Relaxed structures from a DFT study of Te on Si's site at the quadruple Shockley stacking fault (4,4) on (0001) in SiC (P63mc); 4H polytype

They can include metastable forms, forms that only their symmetry keeps from distorting, and reference structures, such as a clean host or a free molecule. Many lattices were held, and may come from another functional. Learned potentials proposed many of the starting structures, and made any amorphous part.

A periodic cell with the fault and a point defect at one site (144 C, 143 Si and 1 Te atoms), relaxed in r2SCAN:
288
Lattice="9.2277 -5.3276 0 0 10.6552 0 0 0 30.1986" pbc="T T T"
Si 4.619 -2.662 0.014
Si 7.694 -2.663 0.013
Si 0.004 0.001 0.013
Si 3.081 0.001 0.013
Si 6.156 0.001 0.014
Si 1.542 2.665 0.013
Si 4.618 2.665 0.013
Si 7.694 2.665 0.014
Si 0.005 5.329 0.014
Si 3.081 5.329 0.014
Si 6.156 5.329 0.014
Si 1.542 7.993 0.013
C 4.617 -2.664 1.904
C 7.692 -2.664 1.904
C 0.002 0 1.904
C 3.079 0 1.903
C 6.154 0 1.904
C 1.541 2.664 1.903
C 4.616 2.664 1.904
C 7.692 2.664 1.904
C 0.003 5.328 1.904
C 3.078 5.328 1.904
C 6.154 5.328 1.904
C 1.54 7.991 1.904
Si 6.154 -3.552 2.526
Si 1.54 -0.888 2.526
Si 4.616 -0.888 2.526
Si 7.692 -0.888 2.526
Si 0.002 1.776 2.526
Si 3.078 1.776 2.526
Si 6.154 1.776 2.526
Si 1.54 4.439 2.526
Si 4.616 4.439 2.526
Si 7.692 4.439 2.526
Si 0.002 7.103 2.526
Si 3.078 7.103 2.526
C 6.152 -3.553 4.41
C 1.539 -0.889 4.41
C 4.614 -0.889 4.41
C 7.69 -0.889 4.41
C 0.001 1.775 4.41
C 3.077 1.775 4.41
C 6.152 1.775 4.41
C 1.538 4.438 4.41
C 4.614 4.438 4.41
C 7.69 4.438 4.41
C 0.001 7.102 4.41
C 3.076 7.102 4.41
Si 7.69 -4.441 5.039
Si 6.152 -1.777 5.04
Si 1.538 0.887 5.039
Si 4.614 0.887 5.04
Si 7.69 0.887 5.04
Si 0 3.551 5.04
Si 3.076 3.55 5.04
Si 6.152 3.55 5.04
Si 1.538 6.214 5.04
Si 4.614 6.214 5.04
Si 0 8.879 5.039
Si 3.076 8.878 5.04
C 6.15 -1.778 6.93
C 9.226 -1.778 6.931
C 1.537 0.886 6.93
C 4.612 0.886 6.93
C 7.688 0.886 6.93
C 3.074 3.549 6.93
C 6.15 3.549 6.931
C 9.226 3.55 6.929
C 1.536 6.213 6.93
C 4.613 6.213 6.93
C 7.689 6.213 6.929
C 3.075 8.877 6.931
Si 9.226 -3.554 7.553
Si 4.612 -0.89 7.553
Si 7.687 -0.89 7.553
Si 3.074 1.774 7.553
Si 6.149 1.773 7.553
Si 9.226 1.775 7.551
Si 1.536 4.437 7.553
Si 4.611 4.437 7.553
Si 7.688 4.437 7.552
Si 3.074 7.1 7.553
Si 6.151 7.101 7.551
Si 1.536 9.765 7.552
C 9.225 -3.554 9.438
C 4.61 -0.892 9.439
C 7.686 -0.889 9.438
C 3.072 1.773 9.439
C 6.147 1.772 9.439
C 9.224 1.776 9.434
C 1.534 4.437 9.439
C 4.609 4.436 9.439
C 7.686 4.436 9.437
C 3.073 7.099 9.438
C 6.15 7.099 9.434
C 1.535 9.765 9.438
Si 7.686 -2.666 10.06
Si 3.072 -0.003 10.064
Si 6.147 -0.004 10.066
Si 9.223 0.002 10.059
Si 1.534 2.66 10.064
Si 4.609 2.66 10.066
Si 7.684 2.66 10.06
Si 3.071 5.323 10.066
Si 6.146 5.323 10.06
Si 9.224 5.325 10.062
Si 1.535 7.988 10.061
Si 4.614 7.985 10.059
C 7.685 -2.666 11.946
C 9.22 0.007 11.941
C 7.679 2.658 11.944
C 6.142 5.32 11.945
C 9.22 5.322 11.948
C 1.534 7.988 11.946
C 4.617 7.98 11.941
C 3.07 -0.004 11.951
C 6.143 -0.005 11.955
C 1.532 2.659 11.951
C 4.606 2.659 11.954
C 3.068 5.322 11.955
Si 6.148 -1.783 12.577
Si 9.222 -1.765 12.556
Si 1.529 0.882 12.574
Si 4.606 0.883 12.581
Si 7.68 0.886 12.576
Si 3.068 3.546 12.581
Si 6.144 3.546 12.576
Si 9.215 3.542 12.564
Si 1.531 6.214 12.577
Si 4.608 6.207 12.576
Si 7.676 6.209 12.564
Si 3.083 8.868 12.556
C 9.221 -1.753 14.429
C 9.209 3.535 14.444
C 7.667 6.207 14.444
C 3.093 8.861 14.429
C 6.147 -1.784 14.467
C 1.514 0.874 14.478
C 4.601 0.883 14.472
C 7.675 0.886 14.464
C 3.066 3.542 14.472
C 6.142 3.546 14.464
C 1.53 6.214 14.467
C 4.606 6.203 14.464
Si 9.182 -3.52 15.028
Si 1.543 9.711 15.028
Si 4.609 -0.897 15.093
Si 7.679 -0.886 15.096
Si 3.057 1.764 15.095
Si 6.14 1.774 15.102
Si 9.214 1.766 15.101
Si 1.528 4.439 15.093
Si 4.607 4.43 15.102
Si 7.682 4.435 15.087
Si 3.073 7.092 15.096
Si 6.137 7.096 15.101
C 9.029 -3.378 16.866
C 1.59 9.507 16.866
C 4.608 -0.898 16.992
C 7.654 -0.86 16.996
C 9.202 1.748 16.996
C 3.069 1.771 17.002
C 6.13 1.78 16.999
C 1.527 4.439 16.992
C 4.607 4.418 16.999
C 7.688 4.438 16.979
C 3.083 7.057 16.996
C 6.115 7.094 16.996
Si 6.145 -1.782 17.626
Si 9.192 -1.703 17.62
Si 4.611 0.869 17.641
Si 7.663 0.894 17.631
Si 6.149 3.549 17.626
Si 9.207 3.519 17.628
Si 3.059 3.558 17.641
Si 1.53 6.212 17.626
Si 4.607 6.189 17.631
Si 7.652 6.213 17.628
Si 3.122 8.81 17.621
Te 1.278 0.737 17.755
C 7.7 -4.422 19.52
C 3.087 -1.767 19.517
C 6.161 -1.771 19.515
C 4.636 0.89 19.525
C 7.698 0.894 19.519
C 0.014 3.555 19.517
C 3.09 3.568 19.525
C 6.166 3.559 19.516
C 1.548 6.219 19.515
C 4.624 6.218 19.519
C 0.021 8.878 19.52
C 1.634 0.942 19.81
Si 4.631 -2.664 20.151
Si 7.696 -2.656 20.153
Si 0.001 -0.001 20.167
Si 3.149 -0.006 20.224
Si 6.171 0.001 20.15
Si 1.57 2.729 20.224
Si 4.626 2.67 20.151
Si 7.705 2.668 20.153
Si 0.01 5.341 20.151
Si 3.088 5.342 20.15
Si 6.164 5.337 20.153
Si 1.549 7.992 20.153
C 4.629 -2.662 22.038
C 7.702 -2.658 22.039
C 6.165 0.002 22.04
C 4.622 2.667 22.037
C 7.698 2.671 22.038
C 0.01 5.338 22.038
C 3.085 5.337 22.04
C 6.163 5.329 22.038
C 1.551 7.997 22.039
C 0.004 0.001 22.06
C 3.108 -0.014 22.088
C 1.543 2.697 22.088
Si 6.166 -3.55 22.663
Si 1.55 -0.887 22.678
Si 4.639 -0.895 22.69
Si 7.705 -0.883 22.667
Si 0.008 1.785 22.678
Si 3.086 1.781 22.675
Si 6.162 1.78 22.665
Si 4.624 4.444 22.665
Si 7.697 4.443 22.675
Si 1.545 4.463 22.69
Si 0.009 7.113 22.663
Si 3.088 7.112 22.667
C 6.164 -3.549 24.551
C 1.548 -0.885 24.561
C 4.634 -0.888 24.568
C 7.702 -0.884 24.553
C 0.009 1.781 24.561
C 3.088 1.781 24.56
C 6.161 1.779 24.551
C 4.623 4.444 24.551
C 7.696 4.442 24.559
C 1.549 4.455 24.568
C 0.01 7.11 24.551
C 3.087 7.11 24.553
Si 7.699 -4.437 25.186
Si 3.088 -1.772 25.187
Si 6.168 -1.775 25.19
Si 1.547 0.892 25.186
Si 4.626 0.891 25.187
Si 7.7 0.893 25.182
Si 0.011 3.558 25.187
Si 3.086 3.559 25.187
Si 6.16 3.555 25.183
Si 1.548 6.227 25.19
Si 4.624 6.22 25.182
Si 0.008 8.884 25.186
C 7.697 -4.437 27.077
C 3.085 -1.773 27.077
C 6.163 -1.775 27.079
C 1.546 0.891 27.077
C 4.623 0.891 27.077
C 7.698 0.891 27.074
C 0.009 3.556 27.077
C 3.084 3.556 27.077
C 6.158 3.554 27.075
C 1.546 6.223 27.079
C 4.622 6.219 27.074
C 0.007 8.882 27.077
Si 6.16 -3.55 27.699
Si 1.545 -0.885 27.698
Si 4.623 -0.886 27.698
Si 7.698 -0.885 27.699
Si 0.007 1.779 27.698
Si 3.084 1.779 27.698
Si 6.159 1.779 27.698
Si 1.546 4.445 27.698
Si 4.621 4.443 27.698
Si 7.696 4.442 27.698
Si 0.007 7.107 27.699
Si 3.084 7.107 27.699
C 6.156 -3.551 29.583
C 1.543 -0.887 29.583
C 4.619 -0.887 29.583
C 7.695 -0.886 29.583
C 0.005 1.777 29.582
C 3.081 1.777 29.582
C 6.157 1.777 29.582
C 1.543 4.442 29.583
C 4.619 4.441 29.583
C 7.694 4.441 29.582
C 0.004 7.105 29.583
C 3.081 7.105 29.583

A periodic cell with the fault and a point defect at one site (144 C, 143 Si and 1 Te atoms), relaxed in r2SCAN:
288
Lattice="9.2277 -5.3276 0 0 10.6552 0 0 0 30.1986" pbc="T T T"
Si 7.692 -2.668 0.01
Si 3.078 -0.004 0.01
Si 6.154 -0.005 0.011
Si 1.54 2.66 0.01
Si 4.616 2.66 0.011
Si 7.692 2.659 0.011
Si 0.002 5.324 0.011
Si 3.078 5.324 0.011
Si 6.154 5.323 0.011
Si 1.54 7.987 0.01
Si 4.616 7.987 0.011
Si 0.002 10.651 0.01
C 4.616 -2.666 1.901
C 7.692 -2.666 1.901
C 0.002 -0.002 1.901
C 3.078 -0.002 1.901
C 6.154 -0.002 1.901
C 1.54 2.662 1.901
C 4.616 2.662 1.901
C 7.692 2.662 1.901
C 0.002 5.326 1.901
C 3.078 5.326 1.901
C 6.154 5.326 1.901
C 1.54 7.99 1.901
Si 6.154 -3.553 2.523
Si 1.54 -0.89 2.523
Si 4.616 -0.889 2.523
Si 7.692 -0.889 2.523
Si 0.002 1.774 2.523
Si 3.078 1.774 2.523
Si 6.154 1.774 2.523
Si 1.54 4.438 2.523
Si 4.616 4.438 2.523
Si 7.692 4.438 2.523
Si 0.002 7.102 2.523
Si 3.078 7.102 2.523
C 6.153 -3.551 4.408
C 1.54 -0.888 4.407
C 4.615 -0.887 4.407
C 7.692 -0.888 4.407
C 0.002 1.776 4.407
C 3.078 1.776 4.407
C 6.154 1.776 4.408
C 1.54 4.44 4.407
C 4.615 4.44 4.407
C 7.692 4.44 4.407
C 0.002 7.104 4.407
C 3.077 7.104 4.408
Si 7.691 -4.439 5.037
Si 3.078 -1.775 5.037
Si 6.153 -1.775 5.037
Si 1.54 0.888 5.037
Si 4.616 0.889 5.037
Si 7.692 0.889 5.037
Si 0.002 3.552 5.036
Si 3.077 3.552 5.036
Si 6.154 3.553 5.037
Si 1.54 6.216 5.037
Si 4.615 6.216 5.037
Si 0.002 8.88 5.037
C 7.691 -4.437 6.928
C 3.078 -1.773 6.928
C 6.153 -1.773 6.927
C 1.54 0.89 6.927
C 4.616 0.891 6.928
C 7.692 0.891 6.927
C 0.002 3.554 6.926
C 3.077 3.554 6.926
C 6.154 3.554 6.927
C 1.54 6.219 6.928
C 4.615 6.218 6.927
C 0.002 8.882 6.928
Si 7.693 -0.886 7.548
Si 0.002 1.778 7.55
Si 3.078 1.779 7.55
Si 1.54 4.442 7.549
Si 4.615 4.442 7.548
Si 6.153 -3.549 7.55
Si 1.54 -0.885 7.55
Si 4.616 -0.885 7.551
Si 6.155 1.779 7.55
Si 7.692 4.443 7.551
Si 0.002 7.107 7.551
Si 3.078 7.107 7.55
C 6.152 -3.547 9.435
C 1.54 -0.883 9.436
C 4.617 -0.883 9.437
C 7.694 -0.884 9.431
C 0.002 1.78 9.435
C 3.078 1.78 9.435
C 6.155 1.781 9.435
C 1.54 4.445 9.434
C 4.613 4.443 9.431
C 7.691 4.445 9.437
C 0.002 7.11 9.436
C 3.078 7.11 9.436
Si 4.616 -2.657 10.063
Si 7.691 -2.659 10.058
Si 0.003 0.005 10.061
Si 3.077 0.005 10.061
Si 6.159 0.003 10.056
Si 1.54 2.668 10.059
Si 4.616 2.669 10.058
Si 7.692 2.67 10.063
Si 0.002 5.335 10.057
Si 3.077 5.335 10.057
Si 6.149 5.331 10.056
Si 1.54 7.998 10.063
C 7.691 -2.658 11.943
C 0.002 0.007 11.948
C 3.078 0.007 11.949
C 6.165 0.003 11.938
C 1.54 2.673 11.945
C 4.617 2.669 11.943
C 0.003 5.34 11.942
C 3.077 5.34 11.942
C 6.143 5.331 11.938
C 4.616 -2.654 11.952
C 7.692 2.674 11.952
C 1.54 8.001 11.951
Si 3.078 -1.767 12.578
Si 6.157 -1.769 12.574
Si 1.54 0.899 12.571
Si 4.629 0.888 12.553
Si 7.696 0.897 12.573
Si 0.001 3.567 12.561
Si 3.079 3.567 12.561
Si 6.151 3.559 12.574
Si 1.54 6.225 12.573
Si 4.612 6.225 12.573
Si 7.679 6.215 12.553
Si 0.003 8.889 12.578
C 9.225 -1.752 14.441
C 4.641 0.882 14.426
C 3.083 3.576 14.441
C 7.668 6.21 14.426
C 3.075 -1.762 14.469
C 6.158 -1.768 14.464
C 1.54 0.915 14.474
C 7.699 0.902 14.461
C 6.15 3.56 14.464
C 1.54 6.227 14.461
C 4.61 6.229 14.461
C 0.005 8.893 14.469
Si 9.18 -3.528 15.024
Si 3.129 1.799 15.024
Si 6.146 -3.543 15.093
Si 1.54 -0.866 15.093
Si 4.621 -0.879 15.09
Si 7.691 -0.871 15.098
Si 6.162 1.784 15.093
Si 1.54 4.449 15.083
Si 7.688 4.448 15.09
Si 4.617 4.457 15.098
Si 0.007 7.115 15.099
Si 3.073 7.115 15.099
C 8.981 -3.467 16.862
C 3.327 1.86 16.863
C 1.54 -0.88 16.999
C 4.622 -0.878 16.989
C 7.682 -0.852 16.993
C 6.197 1.793 16.993
C 1.54 4.443 16.975
C 7.687 4.449 16.989
C 4.626 4.475 16.993
C 0.017 7.121 16.996
C 3.064 7.12 16.996
C 6.111 7.12 16.993
Si 3.092 -1.764 17.637
Si 6.156 -1.767 17.623
Si 9.214 -1.743 17.625
Si 4.698 0.882 17.617
Si 7.711 0.907 17.627
Si 3.094 3.585 17.625
Si 6.153 3.561 17.623
Si 9.217 3.564 17.637
Si 1.54 6.22 17.622
Si 4.598 6.235 17.627
Si 7.611 6.21 17.616
Te 1.54 1.195 17.755
C 6.154 -1.786 19.511
C 9.219 -1.793 19.517
C 4.614 0.874 19.514
C 7.694 0.878 19.515
C 3.09 3.535 19.517
C 6.155 3.542 19.511
C 9.222 3.531 19.522
C 1.541 6.2 19.513
C 4.615 6.205 19.515
C 7.696 6.202 19.513
C 3.087 8.859 19.522
C 1.541 0.777 19.808
Si 7.689 -2.673 20.149
Si 6.162 -0.014 20.148
Si 7.685 2.646 20.147
Si 4.621 2.654 20.149
Si 0 5.313 20.149
Si 3.082 5.313 20.149
Si 6.148 5.313 20.147
Si 1.541 7.978 20.148
Si 4.624 7.974 20.147
Si 3.12 -0.061 20.221
Si 1.541 2.663 20.162
Si 9.19 5.267 20.22
C 7.693 -2.677 22.035
C 6.16 -0.014 22.035
C 4.617 2.65 22.035
C 7.689 2.652 22.037
C 0.007 5.317 22.035
C 3.076 5.317 22.035
C 6.15 5.314 22.035
C 1.541 7.983 22.034
C 4.621 7.98 22.037
C 3.107 -0.021 22.085
C 1.541 2.66 22.056
C 9.203 5.307 22.085
Si 9.226 -3.562 22.675
Si 4.635 -0.905 22.687
Si 7.697 -0.901 22.66
Si 3.083 1.766 22.675
Si 6.153 1.761 22.664
Si 1.541 4.432 22.672
Si 4.612 4.427 22.66
Si 7.675 4.422 22.687
Si 0.003 7.093 22.661
Si 3.079 7.093 22.661
Si 6.157 7.089 22.664
Si 1.541 9.757 22.672
C 7.695 -0.899 24.548
C 4.615 4.429 24.548
C 0.002 7.094 24.548
C 3.08 7.094 24.548
C 4.626 -0.904 24.565
C 0.002 1.766 24.558
C 3.08 1.766 24.558
C 6.154 1.764 24.55
C 1.541 4.433 24.555
C 7.683 4.423 24.565
C 6.156 7.091 24.55
C 1.541 9.755 24.557
Si 6.161 -1.79 25.187
Si 1.541 0.879 25.183
Si 4.618 0.876 25.184
Si 7.693 0.877 25.179
Si 0.004 3.543 25.183
Si 3.078 3.543 25.183
Si 6.149 3.538 25.187
Si 1.541 6.208 25.18
Si 4.617 6.205 25.179
Si 7.692 6.204 25.184
Si 0.001 8.868 25.184
Si 3.081 8.868 25.184
C 6.158 -1.786 27.076
C 1.541 0.88 27.074
C 4.617 0.879 27.074
C 7.693 0.88 27.071
C 0.003 3.545 27.073
C 3.078 3.545 27.073
C 6.151 3.542 27.076
C 1.541 6.21 27.072
C 4.617 6.207 27.071
C 7.692 6.207 27.074
C 0.002 8.871 27.074
C 3.079 8.871 27.074
Si 4.618 -0.896 27.695
Si 7.694 -0.895 27.696
Si 0.003 1.768 27.695
Si 3.079 1.768 27.695
Si 6.154 1.767 27.696
Si 1.541 4.433 27.695
Si 4.615 4.432 27.696
Si 7.691 4.431 27.695
Si 0.002 7.096 27.695
Si 3.079 7.096 27.695
Si 6.155 7.095 27.696
Si 1.541 9.76 27.695
C 4.616 -0.893 29.58
C 7.692 -0.892 29.58
C 0.002 1.771 29.579
C 3.078 1.771 29.58
C 6.154 1.771 29.58
C 1.54 4.436 29.579
C 4.616 4.435 29.58
C 7.692 4.435 29.58
C 0.002 7.099 29.579
C 3.078 7.099 29.579
C 6.154 7.098 29.58
C 1.54 9.763 29.58

A periodic cell with the fault and a point defect at one site (144 C, 143 Si and 1 Te atoms), relaxed in r2SCAN:
288
Lattice="9.2277 -5.3276 0 0 10.6552 0 0 0 30.1986" pbc="T T T"
Si 4.619 -2.663 0.009
Si 7.695 -2.663 0.009
Si 0.005 0.001 0.009
Si 3.081 0.001 0.008
Si 6.157 0.001 0.009
Si 1.543 2.665 0.009
Si 4.619 2.665 0.009
Si 7.695 2.665 0.009
Si 0.005 5.328 0.009
Si 3.081 5.328 0.009
Si 6.157 5.328 0.009
Si 1.543 7.992 0.009
C 4.618 -2.664 1.901
C 7.694 -2.664 1.9
C 0.004 0 1.9
C 3.08 0 1.9
C 6.156 0 1.901
C 1.542 2.664 1.9
C 4.618 2.664 1.9
C 7.694 2.664 1.901
C 0.004 5.328 1.9
C 3.08 5.327 1.901
C 6.156 5.327 1.9
C 1.542 7.991 1.9
Si 6.156 -3.552 2.522
Si 1.542 -0.888 2.522
Si 4.618 -0.888 2.522
Si 7.694 -0.888 2.522
Si 0.004 1.776 2.522
Si 3.08 1.776 2.522
Si 6.156 1.776 2.523
Si 1.542 4.439 2.522
Si 4.618 4.439 2.523
Si 7.693 4.44 2.522
Si 0.004 7.103 2.522
Si 3.08 7.103 2.523
C 6.155 -3.552 4.408
C 1.541 -0.889 4.408
C 4.617 -0.889 4.408
C 7.693 -0.889 4.408
C 0.003 1.775 4.408
C 3.079 1.775 4.408
C 6.155 1.775 4.408
C 1.541 4.439 4.408
C 4.617 4.439 4.408
C 7.693 4.439 4.408
C 0.003 7.103 4.408
C 3.079 7.103 4.408
Si 7.693 -4.441 5.037
Si 3.079 -1.777 5.037
Si 6.155 -1.777 5.037
Si 1.541 0.887 5.037
Si 4.617 0.887 5.037
Si 7.693 0.887 5.037
Si 0.003 3.551 5.037
Si 3.079 3.551 5.037
Si 6.155 3.551 5.037
Si 1.541 6.215 5.037
Si 4.617 6.215 5.037
Si 0.003 8.879 5.037
C 7.692 -4.441 6.929
C 3.078 -1.777 6.929
C 6.154 -1.777 6.929
C 1.541 0.887 6.929
C 4.616 0.887 6.929
C 7.692 0.887 6.929
C 0.003 3.55 6.929
C 3.078 3.55 6.929
C 6.155 3.551 6.929
C 1.54 6.214 6.929
C 4.616 6.214 6.929
C 0.002 8.879 6.929
Si 6.155 -3.553 7.551
Si 1.54 -0.889 7.551
Si 4.616 -0.889 7.551
Si 7.692 -0.889 7.551
Si 0.002 1.774 7.551
Si 3.079 1.775 7.551
Si 6.154 1.774 7.551
Si 1.54 4.438 7.551
Si 4.616 4.438 7.551
Si 7.693 4.439 7.552
Si 0.003 7.103 7.551
Si 3.078 7.102 7.551
C 6.154 -3.554 9.437
C 1.539 -0.89 9.438
C 4.615 -0.89 9.439
C 7.692 -0.89 9.437
C 0.001 1.774 9.438
C 3.078 1.775 9.439
C 6.153 1.774 9.437
C 1.539 4.438 9.439
C 4.614 4.438 9.437
C 7.691 4.438 9.439
C 0.002 7.103 9.437
C 3.077 7.102 9.437
Si 7.691 -2.665 10.059
Si 0.003 -0.001 10.06
Si 3.075 -0.002 10.061
Si 6.155 -0.002 10.059
Si 1.538 2.661 10.061
Si 4.616 2.663 10.06
Si 7.689 2.66 10.06
Si 0 5.327 10.059
Si 3.078 5.327 10.06
Si 6.15 5.325 10.059
Si 1.54 7.99 10.059
Si 4.615 7.988 10.06
C 7.69 -2.666 11.949
C 6.153 -0.004 11.949
C 7.686 2.659 11.947
C -0.001 5.329 11.947
C 3.075 5.327 11.949
C 6.148 5.323 11.947
C 1.538 7.989 11.95
C 4.617 7.987 11.947
C 3.076 -0.003 11.953
C 1.538 2.662 11.953
C 4.614 2.661 11.95
C -0.001 10.653 11.953
Si 6.15 -1.78 12.572
Si 1.538 0.886 12.564
Si 4.618 0.882 12.564
Si 7.689 0.885 12.569
Si 6.152 3.55 12.571
Si 9.22 3.544 12.563
Si 0 3.557 12.561
Si 3.075 3.554 12.565
Si 1.536 6.212 12.572
Si 4.614 6.213 12.569
Si 7.681 6.209 12.562
Si 3.082 8.873 12.561
C 6.15 -1.78 14.465
C 9.223 -1.768 14.453
C 1.533 0.883 14.487
C 4.621 0.882 14.457
C 7.686 0.884 14.463
C 6.149 3.548 14.466
C 9.216 3.539 14.453
C 3.077 3.557 14.457
C 1.536 6.212 14.465
C 4.61 6.211 14.463
C 7.675 6.208 14.452
C 3.083 8.869 14.453
Si 9.191 -3.539 15.035
Si 3.097 1.785 15.037
Si 1.533 9.727 15.037
Si 4.613 -0.893 15.088
Si 7.68 -0.889 15.095
Si 6.153 1.773 15.095
Si 9.223 1.764 15.092
Si 1.535 4.438 15.088
Si 4.614 4.439 15.095
Si 7.685 4.435 15.086
Si 3.072 7.092 15.095
Si 6.142 7.102 15.092
C 9.078 -3.481 16.93
C 3.184 1.834 16.949
C 1.528 9.604 16.933
C 4.601 -0.894 16.989
C 7.664 -0.884 16.993
C 9.213 1.748 16.99
C 6.155 1.774 16.993
C 1.528 4.428 16.989
C 4.616 4.44 16.993
C 7.682 4.434 16.987
C 3.067 7.077 16.993
C 6.121 7.101 16.99
Si 6.141 -1.784 17.633
Si 9.199 -1.72 17.641
Si 4.666 0.864 17.644
Si 7.681 0.881 17.636
Si 6.144 3.545 17.634
Si 9.174 3.495 17.638
Si 3.083 3.605 17.643
Si 1.528 6.207 17.633
Si 4.604 6.208 17.636
Si 7.614 6.194 17.638
Si 3.112 8.824 17.641
Te 1.519 0.879 17.666
C 6.15 -1.78 19.514
C 9.226 -1.78 19.515
C 4.615 0.885 19.519
C 7.689 0.884 19.515
C 6.151 3.549 19.513
C 3.076 3.55 19.518
C 1.535 6.212 19.514
C 4.612 6.213 19.515
C 7.689 6.213 19.514
C -0.001 8.876 19.514
C 3.074 8.876 19.516
C 1.547 0.889 19.715
Si 7.686 -2.664 20.156
Si 3.127 -0.031 20.204
Si 6.162 -0.007 20.158
Si 9.225 0.005 20.154
Si 1.539 2.719 20.203
Si 4.618 2.664 20.158
Si 7.682 2.656 20.153
Si 3.077 5.335 20.157
Si 6.143 5.321 20.154
Si 9.181 5.298 20.203
Si 1.538 7.985 20.156
Si 4.619 7.983 20.154
C 4.619 -2.665 22.035
C 7.694 -2.665 22.033
C 6.157 -0.003 22.036
C 4.616 2.663 22.034
C 7.692 2.664 22.034
C 0.004 5.329 22.035
C 3.078 5.329 22.035
C 6.155 5.326 22.034
C 1.541 7.992 22.033
C 3.09 -0.007 22.063
C 1.541 2.676 22.062
C 9.224 5.323 22.06
Si 6.157 -3.553 22.663
Si 4.629 -0.895 22.678
Si 7.696 -0.889 22.662
Si -0.001 1.78 22.673
Si 3.085 1.779 22.674
Si 6.155 1.774 22.662
Si 4.616 4.44 22.661
Si 7.685 4.435 22.676
Si 1.542 4.453 22.678
Si 0.004 7.105 22.663
Si 3.08 7.105 22.662
Si 1.543 9.761 22.673
C 6.16 -3.551 24.547
C 7.698 -0.887 24.547
C 6.158 1.777 24.546
C 4.62 4.441 24.546
C 0.007 7.106 24.547
C 3.083 7.106 24.547
C 1.545 -0.887 24.552
C 4.625 -0.889 24.556
C 0.006 1.778 24.553
C 3.084 1.778 24.553
C 1.545 4.446 24.556
C 7.694 4.439 24.554
Si 7.696 -4.439 25.179
Si 3.085 -1.775 25.18
Si 6.162 -1.776 25.18
Si 1.545 0.89 25.18
Si 4.623 0.889 25.179
Si 7.697 0.89 25.177
Si 0.007 3.555 25.18
Si 3.083 3.555 25.18
Si 6.156 3.552 25.179
Si 1.545 6.221 25.18
Si 4.621 6.217 25.177
Si 0.006 8.88 25.179
C 7.698 -4.438 27.07
C 3.085 -1.774 27.071
C 6.162 -1.775 27.071
C 1.546 0.89 27.071
C 4.622 0.89 27.07
C 7.698 0.89 27.069
C 0.008 3.555 27.071
C 3.084 3.554 27.071
C 6.159 3.553 27.07
C 1.546 6.22 27.071
C 4.622 6.218 27.069
C 0.008 8.882 27.07
Si 6.16 -3.55 27.693
Si 1.546 -0.886 27.693
Si 4.623 -0.886 27.693
Si 7.698 -0.886 27.693
Si 0.008 1.778 27.693
Si 3.084 1.778 27.693
Si 6.16 1.778 27.693
Si 1.546 4.443 27.692
Si 4.621 4.442 27.693
Si 7.697 4.441 27.692
Si 0.007 7.106 27.693
Si 3.084 7.106 27.693
C 6.157 -3.551 29.578
C 1.543 -0.887 29.578
C 4.62 -0.887 29.578
C 7.695 -0.887 29.578
C 0.005 1.777 29.578
C 3.081 1.777 29.578
C 6.157 1.777 29.578
C 1.544 4.441 29.578
C 4.619 4.441 29.578
C 7.695 4.44 29.578
C 0.005 7.104 29.578
C 3.082 7.104 29.578
